Relaxed surfaces of C32Rb6Te9 (Pmm2)

Miller indices refer to the conventional cell with roughly a = 11.6 Å, b = 17.0 Å, c = 4.9 Å. A slab's termination, or an adsorbate's site, needn't be the most stable one. Unless it was free, the lattice is the bulk crystal's, which may come from another functional.

A (001) slab (96 C, 18 Rb and 27 Te atoms), relaxed in r2SCAN+rVV10 with the first 47 atoms held:
141
Lattice="11.6028 0 0 0 16.9994 0 0 0 30.3721" pbc="T T F"
C 0 1.418 12.852
C 0 2.835 12.853
C 0 5.666 12.856
C 0 7.086 12.856
C 0 9.913 12.856
C 0 11.333 12.856
C 0 14.164 12.853
C 0 15.582 12.852
C 0 0.709 14.079
C 0 3.54 14.08
C 0 4.958 14.082
C 0 7.792 14.083
C 0 9.208 14.083
C 0 12.042 14.082
C 0 13.459 14.08
C 0 16.29 14.079
Te 3.581 8.5 15.035
Te 8.022 8.5 15.035
Te 3.565 2.836 15.085
Te 8.038 2.836 15.085
Te 3.565 14.164 15.085
Te 8.038 14.164 15.085
C 0 1.419 15.303
C 0 2.833 15.305
C 0 5.668 15.306
C 0 7.084 15.308
C 0 9.915 15.308
C 0 11.332 15.306
C 0 14.166 15.305
C 0 15.581 15.303
C 0 0.71 16.527
C 0 3.54 16.53
C 0 4.956 16.53
C 0 7.792 16.532
C 0 9.207 16.532
C 0 12.043 16.53
C 0 13.459 16.53
C 0 16.29 16.527
Te 5.801 2.82 16.72
Te 5.801 8.5 16.693
Te 5.801 14.18 16.72
Rb 3.37 0 17.52
Rb 8.233 0 17.52
Rb 3.413 5.664 17.487
Rb 8.19 5.664 17.487
Rb 3.413 11.335 17.487
Rb 8.19 11.335 17.487
C 0 1.511 8.042
C 0 2.739 8.044
C 0 5.761 8.043
C 0 6.988 8.049
C 0 10.011 8.049
C 0 11.238 8.043
C 0 14.261 8.044
C 0 15.488 8.042
C 0 0.693 9.162
C 0 3.557 9.164
C 0 4.943 9.164
C 0 7.807 9.167
C 0 9.193 9.167
C 0 12.056 9.164
C 0 13.442 9.164
C 0 16.307 9.162
C 0 1.419 10.391
C 0 2.832 10.394
Te 3.614 2.755 10.408
Te 7.989 2.755 10.408
C 0 5.669 10.394
C 0 7.082 10.397
Te 3.626 8.5 10.36
Te 7.977 8.5 10.36
C 0 9.918 10.397
C 0 11.33 10.394
C 0 14.168 10.394
Te 3.614 14.244 10.408
Te 7.989 14.244 10.408
C 0 15.58 10.391
C 0 0.707 11.62
C 0 3.542 11.623
C 0 4.954 11.623
C 0 7.794 11.626
C 0 9.205 11.626
C 0 12.045 11.623
C 0 13.457 11.623
C 0 16.292 11.62
Te 5.801 2.762 11.979
Te 5.801 8.5 11.951
Te 5.801 14.238 11.979
Rb 3.268 5.645 12.621
Rb 8.334 5.645 12.621
Rb 3.268 11.355 12.621
Rb 8.334 11.355 12.621
Rb 3.183 0 12.734
Rb 8.42 0 12.734
C 0 1.42 17.758
C 0 2.833 17.759
C 0 5.668 17.763
C 0 7.085 17.764
C 0 9.915 17.764
C 0 11.331 17.763
C 0 14.166 17.759
C 0 15.58 17.758
C 0 0.709 18.995
C 0 3.539 18.996
C 0 4.958 19
C 0 7.792 19.003
C 0 9.208 19.003
C 0 12.042 19
C 0 13.461 18.996
C 0 16.29 18.995
Te 3.57 8.5 19.795
Te 8.033 8.5 19.795
Te 3.538 2.889 19.957
Te 8.065 2.889 19.957
Te 3.538 14.111 19.957
Te 8.065 14.111 19.957
C 0 1.424 20.227
C 0 2.821 20.226
C 0 5.673 20.233
C 0 7.077 20.239
C 0 9.923 20.239
C 0 11.326 20.233
C 0 14.179 20.226
C 0 15.576 20.227
C 0 0.642 21.41
C 0 3.613 21.392
C 0 4.891 21.425
C 0 7.858 21.422
Te 5.801 8.5 21.401
C 0 9.142 21.422
C 0 12.108 21.425
C 0 13.386 21.392
C 0 16.357 21.41
Te 5.801 2.903 21.519
Te 5.801 14.096 21.519
Rb 3.043 0 21.982
Rb 8.56 0 21.982
Rb 2.819 5.797 21.961
Rb 8.784 5.797 21.961
Rb 2.819 11.202 21.961
Rb 8.784 11.202 21.961

A (110) slab (64 C, 12 Rb and 18 Te atoms), relaxed in r2SCAN+rVV10 with the first 50 atoms held:
94
Lattice="4.9022 0 0 0 20.5817 0 0 0 35.5633" pbc="T T F"
Rb 4.721 13.143 12.615
Te 3.928 16.832 12.99
C 1.313 5.955 13.39
C 3.762 5.955 13.39
Rb 4.721 20.52 13.364
C 0.087 5.37 13.789
C 2.538 5.369 13.79
Te 2.319 10.893 14.336
C 0.087 4.199 14.588
C 2.539 4.201 14.587
Te 2.27 18.084 14.824
C 1.314 3.617 14.986
C 3.764 3.617 14.986
C 1.316 2.446 15.785
C 3.765 2.447 15.784
Rb 4.754 8.441 15.773
C 0.09 1.861 16.184
C 2.541 1.86 16.185
Te 3.954 12.141 16.192
Rb 4.721 15.837 16.561
C 0.09 0.688 16.985
C 2.542 0.69 16.984
C 1.318 0.105 17.383
C 3.767 0.105 17.383
Te 2.319 6.209 17.533
Te 2.319 13.414 18.03
C 1.318 19.518 18.181
C 3.767 19.518 18.181
C 0.09 18.935 18.579
C 2.542 18.933 18.58
Rb 4.721 3.787 19.002
Te 3.954 7.483 19.371
C 0.09 17.762 19.379
C 2.541 17.763 19.378
Rb 4.754 11.182 19.79
C 1.316 17.177 19.779
C 3.765 17.176 19.779
C 1.314 16.006 20.578
C 3.764 16.006 20.578
Te 2.27 1.539 20.739
C 0.087 15.424 20.975
C 2.539 15.422 20.976
Te 2.319 8.73 21.227
C 0.087 14.253 21.774
C 2.538 14.254 21.774
C 1.313 13.668 22.173
C 3.762 13.668 22.173
Rb 4.721 19.684 22.199
Te 3.928 2.791 22.573
Rb 4.721 6.48 22.948
Te 1.723 20.362 8.06
Rb 3.968 17.708 9.069
Te 3.603 0.847 9.73
C 3.815 13.528 9.653
C 0.12 12.816 9.754
C 2.607 12.815 9.784
C 1.367 13.503 9.787
C 0.128 11.4 10.064
C 2.581 11.403 10.08
C 1.35 10.736 10.325
C 3.802 10.73 10.308
Te 1.448 15.494 10.399
Rb 4.634 4.375 10.549
C 3.791 9.448 10.934
C 1.34 9.454 10.943
C 0.11 8.843 11.305
C 2.563 8.84 11.303
Te 2.182 2.148 11.77
C 0.101 7.67 12.113
C 2.552 7.667 12.106
C 1.324 7.096 12.537
C 3.773 7.097 12.537
C 1.324 12.527 23.026
C 3.773 12.526 23.027
C 0.101 11.953 23.451
C 2.552 11.956 23.457
Te 2.182 17.475 23.793
C 0.11 10.78 24.258
C 2.563 10.783 24.261
C 1.34 10.17 24.62
C 3.791 10.175 24.629
Rb 4.634 15.248 25.014
Te 1.448 4.129 25.164
C 1.35 8.887 25.238
C 3.802 8.893 25.255
C 0.128 8.223 25.499
C 2.581 8.22 25.484
C 1.367 6.12 25.776
C 0.12 6.807 25.809
C 2.607 6.808 25.779
Te 3.603 18.776 25.833
C 3.815 6.095 25.911
Rb 3.968 1.915 26.494
Te 1.723 19.843 27.504

A (101) slab (96 C, 18 Rb and 27 Te atoms), relaxed in r2SCAN+rVV10 with the first 58 atoms held:
141
Lattice="12.5959 0 0 0 16.9994 0 0 0 29.4325" pbc="T T F"
C 9.224 0.71 12.447
C 9.223 3.54 12.449
C 9.223 4.956 12.45
C 9.223 12.043 12.45
C 9.223 13.459 12.449
C 9.224 16.29 12.447
Te 0.474 2.836 12.505
C 9.222 7.792 12.451
Te 0.507 8.5 12.466
C 9.222 9.207 12.451
Te 0.474 14.164 12.505
C 8.746 1.418 13.577
C 8.746 2.835 13.578
C 8.745 5.666 13.58
C 8.745 7.086 13.58
C 8.745 9.913 13.58
C 8.745 11.333 13.58
C 8.746 14.164 13.578
C 8.746 15.582 13.577
Te 4.593 2.836 14.246
Te 4.599 8.5 14.194
Te 4.593 14.164 14.246
Rb 11.942 0 14.673
C 8.269 0.709 14.707
C 8.269 3.54 14.708
C 8.268 4.958 14.71
Rb 11.994 5.664 14.659
C 8.267 7.792 14.711
C 8.267 9.208 14.711
Rb 11.994 11.335 14.659
C 8.268 12.042 14.71
C 8.269 13.459 14.708
C 8.269 16.29 14.707
Te 1.897 2.82 14.882
Te 1.908 8.5 14.857
Te 1.897 14.18 14.882
C 7.793 1.419 15.835
C 7.792 2.833 15.836
C 7.791 5.668 15.838
C 7.791 7.084 15.839
C 7.791 9.915 15.839
C 7.791 11.332 15.838
C 7.792 14.166 15.836
C 7.793 15.581 15.835
Rb 3.799 5.664 16.518
Rb 3.799 11.335 16.518
Rb 3.826 0 16.565
C 7.316 0.71 16.962
Te 11.162 2.836 17.021
C 7.315 3.54 16.964
C 7.315 4.956 16.965
C 7.314 7.792 16.967
Te 11.195 8.5 16.981
C 7.314 9.207 16.967
C 7.315 12.043 16.965
C 7.315 13.459 16.964
Te 11.162 14.164 17.021
C 7.316 16.29 16.962
Te 2.377 2.744 8.177
Te 2.169 8.5 8.244
Te 2.377 14.256 8.177
C 10.599 1.499 9.118
C 10.598 2.736 9.14
C 10.591 5.75 9.115
C 10.599 6.988 9.142
C 10.599 10.012 9.142
C 10.591 11.25 9.115
C 10.598 14.264 9.14
C 10.599 15.501 9.118
Te 6.256 8.5 9.813
Te 6.368 2.758 9.941
Te 6.368 14.242 9.941
Rb 0.865 0 10.011
Rb 1.046 5.588 10.056
Rb 1.046 11.412 10.056
C 10.145 0.695 10.166
C 10.166 3.556 10.176
C 10.156 4.945 10.17
C 10.17 7.806 10.18
C 10.17 9.193 10.18
C 10.156 12.055 10.17
C 10.166 13.444 10.176
C 10.145 16.304 10.166
Te 3.726 2.733 10.497
Te 3.639 8.5 10.509
Te 3.726 14.267 10.497
C 9.688 1.42 11.307
C 9.694 2.831 11.312
C 9.692 5.668 11.31
C 9.692 7.082 11.314
C 9.692 9.918 11.314
C 9.692 11.331 11.31
C 9.694 14.168 11.312
C 9.688 15.58 11.307
Rb 5.756 5.658 12.051
Rb 5.756 11.342 12.051
Rb 5.816 0 12.216
C 6.876 1.421 18.113
C 6.875 2.833 18.113
C 6.853 5.668 18.108
C 6.848 7.084 18.106
C 6.848 9.915 18.106
C 6.853 11.331 18.108
C 6.875 14.166 18.113
C 6.876 15.579 18.113
Te 2.756 8.5 18.647
Te 2.756 2.898 18.819
Te 2.756 14.101 18.819
Rb 9.953 0 18.898
Rb 10.008 5.683 18.856
Rb 10.008 11.316 18.856
C 6.454 0.71 19.276
Te 0.058 2.85 19.344
C 6.444 3.54 19.272
C 6.423 4.959 19.268
C 6.378 7.792 19.251
Te 0.092 8.5 19.299
C 6.378 9.208 19.251
C 6.423 12.04 19.268
C 6.444 13.459 19.272
Te 0.058 14.149 19.344
C 6.454 16.289 19.276
C 6.033 1.426 20.435
C 6.025 2.824 20.431
C 5.975 5.677 20.416
C 5.927 7.078 20.4
C 5.927 9.922 20.4
C 5.975 11.322 20.416
C 6.025 14.175 20.431
C 6.033 15.573 20.435
Rb 2.57 0 20.946
Rb 2.737 5.816 21.027
Rb 2.737 11.184 21.027
C 5.624 0.635 21.527
C 5.607 3.62 21.511
C 5.571 4.888 21.517
C 5.437 7.862 21.465
C 5.437 9.137 21.465
C 5.571 12.111 21.517
C 5.607 13.379 21.511
C 5.624 16.364 21.527

A (041) slab (128 C, 24 Rb and 36 Te atoms), relaxed in r2SCAN+rVV10 with the first 71 atoms held:
188
Lattice="11.6028 0 0 0 25.9515 0 0 0 28.3234" pbc="T T F"
C 0 6.426 11.964
C 0 12.916 11.963
C 0 19.407 11.965
C 0 25.891 11.966
C 0 5.036 12.235
C 0 11.527 12.234
C 0 18.016 12.233
C 0 24.5 12.234
Te 3.581 3.853 12.323
Te 8.022 3.853 12.323
Te 5.801 21.107 12.346
C 0 2.258 12.769
C 0 8.748 12.769
C 0 15.236 12.765
C 0 21.722 12.766
Rb 3.413 7.562 12.861
Rb 8.19 7.562 12.861
C 0 0.87 13.039
C 0 7.356 13.037
C 0 13.845 13.033
C 0 20.335 13.036
Te 5.801 2.6 13.41
Te 3.565 11.23 13.424
Te 8.038 11.23 13.424
C 0 4.574 13.572
C 0 11.065 13.57
C 0 17.555 13.571
C 0 24.04 13.572
C 0 3.185 13.839
C 0 9.676 13.839
C 0 16.166 13.837
C 0 22.649 13.837
Rb 3.37 14.951 13.951
Rb 8.233 14.951 13.951
C 0 0.404 14.376
C 0 6.893 14.375
C 0 13.382 14.372
C 0 19.869 14.373
Te 5.801 10.005 14.508
Te 3.565 18.649 14.498
Te 8.038 18.649 14.498
C 0 5.503 14.641
C 0 11.993 14.638
C 0 18.481 14.641
C 0 24.967 14.644
Rb 3.413 22.391 14.998
Rb 8.19 22.391 14.998
C 0 2.722 15.175
C 0 9.212 15.174
C 0 15.703 15.176
C 0 22.187 15.177
C 0 1.332 15.446
C 0 7.823 15.445
C 0 14.312 15.444
C 0 20.796 15.445
Te 3.581 0.149 15.535
Te 8.022 0.149 15.535
Te 5.801 17.403 15.558
C 0 5.044 15.98
C 0 11.532 15.976
C 0 18.018 15.977
C 0 24.506 15.98
Rb 3.413 3.858 16.072
Rb 8.19 3.858 16.072
C 0 3.652 16.248
C 0 10.141 16.245
C 0 16.631 16.247
C 0 23.117 16.25
Te 3.565 7.526 16.635
Te 8.038 7.526 16.635
Te 5.801 24.847 16.621
Rb 2.543 5.071 7.483
Rb 9.059 5.071 7.483
C 0 1.264 8.055
C 0 7.739 8.086
Rb 2.742 11.337 8.141
Rb 8.861 11.337 8.141
C 0 14.224 8.095
C 0 20.72 8.069
C 0 0.054 8.306
C 0 6.515 8.292
C 0 12.994 8.276
C 0 19.501 8.288
C 0 3.707 8.677
C 0 10.189 8.683
C 0 16.683 8.682
C 0 23.163 8.706
C 0 2.345 8.967
C 0 8.836 8.975
C 0 15.328 8.966
C 0 21.807 8.964
Te 3.559 2.196 9.273
Te 8.044 2.196 9.273
Te 3.574 8.002 9.264
Te 8.029 8.002 9.264
Te 5.801 15.568 9.281
Te 5.801 0.769 9.381
C 0 5.94 9.578
C 0 12.431 9.571
C 0 18.923 9.559
C 0 25.406 9.563
C 0 4.552 9.808
C 0 11.037 9.809
C 0 17.529 9.8
C 0 24.021 9.808
Te 5.801 6.576 9.954
C 0 1.815 10.339
C 0 8.297 10.344
C 0 14.789 10.336
C 0 21.28 10.337
Te 3.662 14.197 10.399
Te 7.941 14.197 10.399
C 0 0.419 10.616
C 0 6.904 10.62
C 0 13.393 10.616
C 0 19.885 10.614
Rb 3.139 18.675 10.773
Rb 8.464 18.675 10.773
C 0 4.107 11.163
C 0 10.596 11.164
C 0 17.085 11.158
C 0 23.572 11.162
Te 3.55 22.258 11.311
Te 8.053 22.258 11.311
C 0 2.722 11.424
C 0 9.211 11.422
C 0 15.699 11.418
C 0 22.187 11.422
Te 5.801 12.66 11.885
Rb 3.204 25.848 11.979
Rb 8.399 25.848 11.979
C 0 0.869 16.791
C 0 7.361 16.788
C 0 13.85 16.79
C 0 20.334 16.79
C 0 12.464 17.047
C 0 18.947 17.047
C 0 5.976 17.05
C 0 25.435 17.052
Rb 3.179 11.274 17.277
Rb 8.423 11.274 17.277
Te 3.548 14.92 17.531
Te 8.055 14.92 17.531
C 0 3.18 17.597
C 0 9.665 17.59
C 0 16.15 17.594
C 0 22.64 17.597
Te 5.801 6.236 17.684
C 0 1.783 17.872
C 0 8.273 17.867
C 0 14.755 17.876
C 0 21.245 17.875
Rb 3.16 18.581 18.306
Rb 8.443 18.581 18.306
C 0 5.539 18.405
C 0 12.018 18.403
C 0 18.502 18.405
C 0 24.995 18.408
Te 3.564 22.272 18.544
Te 8.038 22.272 18.544
C 0 4.147 18.646
C 0 10.63 18.637
C 0 17.11 18.649
Te 5.801 13.935 18.689
C 0 23.602 18.651
C 0 1.248 19.242
C 0 7.751 19.232
C 0 14.222 19.247
C 0 20.715 19.247
Rb 3.085 25.835 19.353
Rb 8.518 25.835 19.353
Te 4.437 3.316 19.543
Te 7.166 3.316 19.543
C 0 6.391 19.528
C 0 12.863 19.524
C 0 19.356 19.518
C 0 25.84 19.535
Te 5.801 21.289 19.695
C 0 3.562 19.918
C 0 10.04 19.903
C 0 16.53 19.919
C 0 23.017 19.917
C 0 2.343 20.138
C 0 15.311 20.136
C 0 21.8 20.144
C 0 8.826 20.174
Rb 2.829 6.462 20.281
Rb 8.774 6.462 20.281
